Relaxed surfaces of CdONa4F4 (P42/m)

Miller indices refer to the conventional cell with roughly a = 10.3 Å, c = 4.6 Å. A slab's termination, or an adsorbate's site, needn't be the most stable one. Unless it was free, the lattice is the bulk crystal's, which may come from another functional.

A (120) slab (12 Cd, 48 F, 48 Na and 12 O atoms), relaxed in r2SCAN:
120
Lattice="4.5641 0 0 0 23.3232 0 0 0 26.542" pbc="T T F"
Na 0 5.792 7.438
O 0 8.15 7.387
Cd 2.282 8.189 7.442
Cd 0 10.454 7.439
O 2.282 10.492 7.384
F 0 12.865 7.438
Na 2.282 12.852 7.42
F 0 17.512 7.449
Na 2.282 17.51 7.447
Na 0 1.163 7.508
F 2.282 1.165 7.496
F 0 3.475 7.502
Na 2.282 3.465 7.512
F 2.282 5.776 7.46
Na 0 15.188 7.47
F 2.282 15.18 7.452
Na 0 19.843 7.453
F 2.282 19.84 7.453
F 0 22.17 7.468
Na 2.282 22.171 7.487
Cd 0 8.192 9.713
Cd 2.282 10.453 9.711
F 0 15.14 9.747
Na 2.282 15.158 9.749
F 2.282 17.475 9.722
F 0 19.865 9.728
F 0 1.175 9.804
Na 2.282 1.171 9.8
Na 0 3.476 9.8
F 2.282 3.487 9.806
F 0 5.775 9.808
Na 2.282 5.806 9.804
O 2.282 8.143 9.759
O 0 10.5 9.757
Na 0 12.837 9.791
F 2.282 12.863 9.793
Na 0 17.478 9.755
Na 2.282 19.862 9.759
Na 0 22.19 9.765
F 2.282 22.197 9.764
Na 0 1.188 12.113
F 2.282 1.179 12.112
F 0 3.496 12.118
Na 2.282 3.495 12.105
Na 0 5.804 12.118
F 2.282 5.798 12.136
F 0 8.132 12.133
Na 2.282 8.134 12.105
Na 0 10.515 12.104
F 2.282 10.516 12.135
F 0 12.842 12.128
Na 2.282 12.826 12.122
Na 0 15.144 12.076
F 2.282 15.112 12.073
O 0 17.481 12.087
Cd 2.282 17.531 12.139
Cd 0 19.795 12.143
O 2.282 19.845 12.092
F 0 22.215 12.083
Na 2.282 22.183 12.086
F 0 1.152 14.414
Na 2.282 1.168 14.42
Na 0 3.479 14.438
F 2.282 3.478 14.407
F 0 5.862 14.409
Na 2.282 5.86 14.437
Na 0 8.19 14.424
F 2.282 8.196 14.406
F 0 10.498 14.424
Na 2.282 10.499 14.437
Na 0 12.806 14.429
F 2.282 12.815 14.43
Cd 0 17.523 14.399
O 2.282 17.472 14.45
Cd 2.282 19.786 14.403
F 0 15.102 14.459
Na 2.282 15.135 14.456
O 0 19.837 14.455
Na 0 22.173 14.466
F 2.282 22.205 14.469
F 2.282 1.131 16.749
F 0 8.219 16.734
Na 2.282 8.188 16.738
Na 0 10.518 16.742
F 2.282 10.507 16.736
F 0 12.819 16.738
Na 2.282 12.823 16.742
Na 0 1.157 16.751
O 0 3.494 16.785
Cd 2.282 3.541 16.831
Cd 0 5.802 16.829
O 2.282 5.851 16.783
Na 0 15.127 16.777
F 2.282 15.12 16.778
F 0 17.452 16.814
Na 2.282 17.455 16.783
Na 0 19.839 16.787
F 2.282 19.842 16.82
F 0 22.177 16.795
Na 2.282 22.159 16.793
F 0 10.519 19.04
Na 2.282 10.529 19.03
Na 0 12.831 19.034
F 2.282 12.829 19.046
F 0 1.129 19.104
Na 2.282 1.142 19.122
Cd 0 3.54 19.103
Cd 2.282 5.805 19.1
Na 0 8.202 19.104
F 2.282 8.218 19.082
F 0 15.147 19.074
Na 2.282 15.146 19.055
Na 0 17.474 19.089
F 2.282 17.478 19.089
F 0 19.805 19.093
Na 2.282 19.807 19.095
Na 0 22.129 19.072
F 2.282 22.138 19.09
O 2.282 3.502 19.158
O 0 5.844 19.155

A (120) slab (12 Cd, 48 F, 48 Na and 12 O atoms), relaxed in r2SCAN:
120
Lattice="4.5641 0 0 0 23.3232 0 0 0 26.5935" pbc="T T F"
Cd 0 8.227 7.433
O 2.282 8.173 7.45
O 0 10.442 7.444
Cd 2.282 10.39 7.427
F 0 15.074 7.427
Na 0 17.432 7.43
F 2.282 17.434 7.376
F 0 19.883 7.38
Na 2.282 19.888 7.434
F 2.282 22.239 7.433
F 0 1.225 7.512
Na 2.282 1.218 7.522
Na 0 3.521 7.542
F 2.282 3.536 7.527
F 0 5.859 7.545
Na 2.282 5.858 7.528
Na 0 12.759 7.5
F 2.282 12.751 7.519
Na 2.282 15.09 7.452
Na 0 22.236 7.459
O 0 17.471 9.742
O 2.282 19.844 9.746
Na 0 1.204 9.815
F 2.282 1.194 9.815
F 0 3.516 9.833
Na 2.282 3.515 9.82
Na 0 5.825 9.846
Na 2.282 8.139 9.826
Na 0 10.502 9.819
F 0 12.822 9.832
Na 2.282 12.8 9.833
Na 0 15.123 9.754
F 2.282 15.089 9.751
Cd 2.282 17.523 9.786
Cd 0 19.793 9.789
F 0 22.225 9.759
Na 2.282 22.193 9.76
F 2.282 5.814 9.855
F 0 8.138 9.86
F 2.282 10.501 9.857
F 0 1.151 12.113
Na 2.282 1.168 12.12
Na 0 3.482 12.149
F 2.282 3.48 12.114
F 0 5.866 12.127
Na 0 8.195 12.147
F 2.282 8.198 12.131
F 0 10.501 12.144
Na 0 12.801 12.132
F 2.282 12.814 12.136
F 0 15.099 12.136
Na 2.282 15.133 12.133
Cd 0 17.522 12.052
O 2.282 17.47 12.1
O 0 19.835 12.105
Cd 2.282 19.784 12.057
Na 0 22.172 12.141
F 2.282 22.202 12.145
Na 2.282 5.866 12.155
Na 2.282 10.496 12.155
F 2.282 1.121 14.448
F 0 12.822 14.45
Na 2.282 12.827 14.439
Na 0 15.129 14.446
Na 2.282 17.458 14.439
Na 0 19.842 14.445
Na 0 1.151 14.452
O 0 3.488 14.488
Cd 2.282 3.539 14.536
Cd 0 5.801 14.541
O 2.282 5.853 14.493
F 0 8.225 14.457
Na 2.282 8.19 14.461
Na 0 10.522 14.461
F 2.282 10.509 14.457
F 2.282 15.125 14.463
F 0 17.457 14.467
F 2.282 19.843 14.479
F 0 22.172 14.48
Na 2.282 22.155 14.473
F 2.282 12.822 16.736
F 0 15.185 16.734
Na 0 17.499 16.748
F 2.282 17.51 16.738
F 0 1.098 16.834
Na 2.282 1.131 16.833
Cd 0 3.53 16.804
O 2.282 3.479 16.848
Cd 2.282 5.8 16.807
Na 0 8.2 16.84
F 2.282 8.234 16.842
F 0 10.502 16.762
Na 2.282 10.523 16.76
Na 0 12.822 16.774
Na 2.282 15.184 16.768
F 0 19.807 16.76
Na 2.282 19.808 16.774
Na 0 22.119 16.779
F 2.282 22.129 16.779
O 0 5.852 16.852
F 0 17.464 19.049
Na 0 1.087 19.134
Na 2.282 8.233 19.141
Na 0 10.564 19.093
F 2.282 10.572 19.075
O 0 12.881 19.15
O 2.282 15.15 19.144
Na 2.282 17.465 19.066
Na 0 19.802 19.052
F 2.282 19.787 19.067
F 0 22.098 19.082
Na 2.282 22.105 19.071
F 2.282 1.084 19.16
F 0 3.44 19.214
Na 2.282 3.435 19.159
Na 0 5.891 19.163
F 2.282 5.889 19.217
F 0 8.249 19.166
Cd 2.282 12.933 19.167
Cd 0 15.096 19.16

A (130) slab (16 Cd, 64 F, 64 Na and 16 O atoms), relaxed in r2SCAN:
160
Lattice="4.5641 0 0 0 32.984 0 0 0 27.9611" pbc="T T F"
F 0 29.434 7.382
Na 2.282 29.412 7.401
Cd 0 10.588 7.615
O 2.282 10.635 7.556
Na 0 27.244 7.782
F 2.282 27.233 7.772
O 0 8.376 8.021
Cd 2.282 8.427 8.063
F 0 25.008 8.101
Na 2.282 25.003 8.112
Na 0 6.118 8.439
Na 0 22.754 8.389
F 2.282 22.752 8.367
F 2.282 6.115 8.46
F 0 20.456 8.661
Na 2.282 20.467 8.715
F 0 3.901 8.837
Na 2.282 3.889 8.85
F 2.282 18.1 8.996
Na 0 1.653 9.146
F 2.282 1.657 9.135
Na 0 18.107 9.052
F 0 15.808 9.349
Na 2.282 15.821 9.361
F 0 32.389 9.423
Na 2.282 32.396 9.444
Na 0 30.07 9.564
F 2.282 30.068 9.584
Na 0 13.569 9.725
O 0 11.223 9.83
Cd 2.282 11.187 9.8
F 2.282 13.563 9.759
F 0 27.706 10.028
Na 2.282 27.696 10.012
Cd 0 8.916 10.283
O 2.282 8.89 10.332
Na 0 25.403 10.367
F 2.282 25.39 10.372
F 0 23.122 10.667
Na 2.282 23.092 10.673
F 0 6.532 10.771
Na 2.282 6.566 10.77
O 2.282 20.783 11.013
Na 0 4.261 11.111
F 2.282 4.277 11.111
Cd 0 20.741 11.063
O 0 18.446 11.348
F 0 1.994 11.417
Na 2.282 1.988 11.414
Cd 2.282 18.504 11.383
Na 0 16.137 11.65
F 2.282 16.102 11.655
Na 0 32.681 11.678
F 2.282 32.691 11.677
F 0 30.371 11.902
Na 2.282 30.375 11.943
Na 2.282 13.841 12.01
F 0 13.853 12.005
Na 0 11.554 12.232
F 2.282 11.549 12.274
Na 0 28.025 12.297
F 2.282 28.02 12.263
Na 2.282 9.218 12.636
F 0 25.704 12.637
Na 2.282 25.723 12.64
F 0 9.209 12.659
Na 0 6.901 13.042
Na 0 23.431 13.023
F 2.282 23.46 13.022
F 2.282 6.906 13.057
Cd 2.282 21.06 13.308
F 0 4.629 13.403
Na 2.282 4.623 13.391
O 0 21.116 13.351
Cd 0 18.825 13.633
Na 0 2.339 13.689
F 2.282 2.331 13.685
O 2.282 18.779 13.688
Na 2.282 0.025 13.967
F 0 0.061 13.959
F 0 16.431 14.002
Na 2.282 16.467 13.994
Na 0 14.153 14.272
F 2.282 14.161 14.276
Cd 0 30.651 14.329
O 2.282 30.697 14.273
F 0 11.863 14.558
Na 2.282 11.869 14.57
O 0 28.36 14.61
Cd 2.282 28.416 14.653
Na 0 9.591 14.919
F 2.282 9.586 14.904
Na 0 26.045 14.938
F 2.282 26.016 14.939
F 0 7.283 15.302
Na 2.282 7.274 15.325
F 0 23.772 15.325
Na 2.282 23.753 15.321
Na 0 4.938 15.729
F 2.282 4.943 15.687
Na 0 21.451 15.664
F 2.282 21.456 15.698
F 0 2.639 15.956
Na 2.282 2.651 15.952
Na 2.282 19.101 16.018
F 0 19.105 16.059
Na 0 0.355 16.311
F 2.282 0.39 16.306
Na 0 16.795 16.283
F 2.282 16.785 16.284
F 0 14.498 16.544
Na 2.282 14.504 16.547
O 0 31.03 16.613
Cd 2.282 30.973 16.578
F 2.282 12.215 16.85
Na 0 12.231 16.85
Cd 0 28.735 16.898
O 2.282 28.694 16.949
Na 2.282 9.926 17.192
F 0 9.96 17.19
F 0 26.354 17.294
Na 2.282 26.384 17.289
O 2.282 7.602 17.629
Na 0 24.073 17.594
F 2.282 24.086 17.589
Cd 0 7.576 17.678
F 0 21.77 17.933
Na 2.282 21.78 17.949
O 0 5.269 18.131
Na 0 2.923 18.236
F 2.282 2.929 18.203
Cd 2.282 5.305 18.161
Na 0 19.406 18.397
F 2.282 19.408 18.377
F 0 17.087 18.538
Na 2.282 17.08 18.518
F 0 0.684 18.612
Na 2.282 0.671 18.601
Na 0 14.839 18.815
F 2.282 14.835 18.826
Na 0 31.369 18.91
F 2.282 31.376 18.965
F 0 12.591 19.124
Na 2.282 12.603 19.112
Na 2.282 29.009 19.246
F 0 29.02 19.3
Na 0 10.374 19.522
F 2.282 10.377 19.501
Na 0 26.722 19.572
F 2.282 26.724 19.594
Na 2.282 24.473 19.849
O 0 8.116 19.94
Cd 2.282 8.065 19.898
F 0 24.468 19.86
Na 0 22.232 20.179
F 2.282 22.243 20.19
Cd 0 5.904 20.346
O 2.282 5.857 20.405
F 0 20.043 20.579
Na 2.282 20.064 20.56

A (001) slab (12 Cd, 48 F, 48 Na and 12 O atoms), relaxed in r2SCAN:
120
Lattice="10.4305 0 0 0 10.4305 0 0 0 26.2302" pbc="T T F"
F 7.888 2.629 7.349
F 0.465 3.636 7.348
F 9.965 6.794 7.348
F 2.543 7.801 7.349
Na 6.785 0.48 7.367
F 4.747 1.587 7.37
Na 2.632 2.571 7.366
Na 5.736 3.657 7.378
F 3.648 4.694 7.359
Na 8.85 4.729 7.388
Na 1.58 5.701 7.388
F 6.782 5.736 7.359
Na 4.695 6.774 7.378
Na 7.798 7.859 7.366
F 5.683 8.843 7.37
Na 3.645 9.95 7.367
O 1.526 0.513 7.476
Cd 9.938 1.473 7.516
Cd 0.493 8.957 7.516
O 8.905 9.918 7.476
Cd 1.524 0.51 9.739
F 6.719 0.525 9.667
Na 4.707 1.586 9.662
Na 7.812 2.641 9.684
F 2.661 2.659 9.664
Na 0.508 3.676 9.689
F 5.742 3.663 9.652
Na 3.667 4.706 9.66
F 8.847 4.735 9.657
F 1.583 5.696 9.657
Na 6.764 5.725 9.66
F 4.689 6.768 9.652
Na 9.923 6.755 9.689
Na 2.618 7.79 9.684
F 7.769 7.771 9.664
Na 5.723 8.844 9.662
F 3.711 9.905 9.667
Cd 8.906 9.92 9.739
O 9.893 1.606 9.773
O 0.537 8.825 9.773
O 1.601 0.538 11.988
Na 6.741 0.51 11.967
Cd 9.917 1.53 11.999
F 4.722 1.593 11.958
Na 2.642 2.632 11.968
F 7.76 2.666 11.974
F 0.527 3.726 11.976
Na 5.713 3.666 11.965
F 3.665 4.706 11.959
Na 8.838 4.699 11.97
Na 1.592 5.731 11.97
F 6.765 5.724 11.959
F 9.903 6.705 11.976
Na 4.718 6.765 11.965
F 2.67 7.764 11.974
Na 7.789 7.798 11.968
F 5.709 8.837 11.958
Cd 0.514 8.901 11.999
Na 3.689 9.92 11.967
O 8.829 9.892 11.988
Cd 1.53 0.514 14.231
O 9.892 1.601 14.242
O 0.538 8.829 14.242
Cd 8.901 9.917 14.231
F 6.705 0.527 14.254
Na 4.699 1.592 14.26
Na 7.798 2.642 14.263
F 2.666 2.67 14.256
Na 0.51 3.689 14.263
F 5.724 3.665 14.271
Na 3.666 4.718 14.265
F 8.837 4.722 14.272
F 1.593 5.709 14.272
Na 6.765 5.713 14.265
Na 9.92 6.741 14.263
F 4.706 6.765 14.271
Na 2.632 7.789 14.263
F 7.764 7.76 14.256
Na 5.731 8.838 14.26
F 3.726 9.903 14.254
O 1.606 0.537 16.457
Na 6.755 0.508 16.541
Cd 9.92 1.524 16.491
Na 2.641 2.618 16.546
Na 7.79 7.812 16.546
Cd 0.51 8.906 16.491
Na 3.676 9.923 16.541
O 8.825 9.893 16.457
F 4.735 1.583 16.574
F 7.771 2.661 16.566
F 0.525 3.711 16.563
Na 5.725 3.667 16.57
F 3.663 4.689 16.578
Na 8.844 4.707 16.568
Na 1.586 5.723 16.568
F 6.768 5.742 16.578
F 9.905 6.719 16.563
Na 4.706 6.764 16.57
F 2.659 7.769 16.566
F 5.696 8.847 16.574
Cd 1.473 0.493 18.715
Cd 8.957 9.938 18.715
O 9.918 1.526 18.754
Na 4.729 1.58 18.842
O 0.513 8.905 18.754
Na 5.701 8.85 18.842
F 6.794 0.465 18.882
F 2.629 2.543 18.881
Na 7.859 2.632 18.864
Na 0.48 3.645 18.863
F 5.736 3.648 18.871
Na 3.657 4.695 18.852
F 8.843 4.747 18.86
F 1.587 5.683 18.86
Na 6.774 5.736 18.852
F 4.694 6.782 18.871
Na 9.95 6.785 18.863
Na 2.571 7.798 18.864
F 7.801 7.888 18.881
F 3.636 9.965 18.882

A (110) slab (8 Cd, 32 F, 32 Na and 8 O atoms), relaxed in r2SCAN:
80
Lattice="4.5641 0 0 0 14.7509 0 0 0 31.0362" pbc="T T F"
Na 0 12.771 7.519
F 2.282 12.772 7.491
F 0 0.134 8.238
Na 2.282 0.118 8.244
Na 0 2.233 8.979
F 2.282 2.248 8.978
F 0 4.388 9.638
Na 2.282 4.404 9.623
F 0 11.998 9.603
Na 2.282 11.973 9.573
O 2.282 6.608 10.309
Cd 0 6.628 10.376
Na 0 14.088 10.411
F 2.282 14.086 10.424
O 0 8.804 11.041
Na 2.282 1.48 11.145
Cd 2.282 8.745 11.082
F 0 1.496 11.157
Na 0 11.059 11.67
F 2.282 11.069 11.707
F 2.282 3.635 11.874
Na 0 3.662 11.883
Cd 2.282 5.937 12.544
O 0 5.879 12.572
F 0 13.261 12.573
Na 2.282 13.269 12.568
Cd 0 8.087 13.246
Na 0 0.72 13.313
F 2.282 0.719 13.329
O 2.282 8.12 13.301
Na 2.282 10.329 14.039
F 0 2.904 14.072
Na 2.282 2.913 14.056
F 0 10.35 14.053
F 2.282 12.51 14.743
Na 0 5.136 14.781
F 2.282 5.125 14.806
Na 0 12.524 14.751
Na 2.282 7.41 15.531
F 0 14.726 15.476
Na 2.282 14.716 15.505
F 0 7.4 15.56
F 2.282 2.25 16.231
Na 0 2.239 16.255
Na 0 9.602 16.285
F 2.282 9.616 16.293
F 0 4.471 16.964
Na 2.282 4.462 16.98
F 0 11.776 16.984
Na 2.282 11.797 16.997
Na 0 6.655 17.723
F 2.282 6.656 17.707
O 2.282 14.006 17.736
Cd 0 14.039 17.791
Cd 2.282 1.438 18.492
O 0 1.497 18.464
F 0 8.866 18.464
Na 2.282 8.857 18.469
Na 0 3.713 19.153
F 2.282 3.741 19.162
F 2.282 11.058 19.329
Na 0 11.067 19.367
F 0 5.879 19.879
Na 2.282 5.896 19.891
O 0 13.322 19.995
Cd 2.282 13.381 19.954
Na 0 8.038 20.625
F 2.282 8.04 20.612
Cd 0 0.747 20.66
O 2.282 0.768 20.728
F 0 2.988 21.399
Na 2.282 2.971 21.413
F 0 10.128 21.434
Na 2.282 10.153 21.463
Na 0 5.142 22.057
F 2.282 5.127 22.058
F 0 7.241 22.798
Na 2.282 7.258 22.792
Na 0 9.355 23.517
F 2.282 9.355 23.545
